Relaxed structures from a DFT study of RuAl (Pm-3m)

They can include metastable forms and reference structures, such as a clean host or a free molecule. Learned potentials proposed many of the starting structures, and made any amorphous part.

A crystal (1 Al and 1 Ru atoms), relaxed in rev-vdW-DF2:
2
Lattice="2.9928 0 0 0 2.9928 0 0 0 2.9928" pbc="T T T"
Al 0 0 0
Ru 1.496 1.496 1.496

A crystal (1 Al and 1 Ru atoms), relaxed in r2SCAN+rVV10:
2
Lattice="2.9768 0 0 0 2.9768 0 0 0 2.9768" pbc="T T T"
Al 0 0 0
Ru 1.488 1.488 1.488

A crystal (1 Al and 1 Ru atoms), relaxed in optB88-vdW:
2
Lattice="3.0019 0 0 0 3.0019 0 0 0 3.0019" pbc="T T T"
Al 0 0 0
Ru 1.501 1.501 1.501

A crystal (1 Al and 1 Ru atoms), relaxed in RPBE:
2
Lattice="3.0213 0 0 0 3.0213 0 0 0 3.0213" pbc="T T T"
Al 0 0 0
Ru 1.511 1.511 1.511
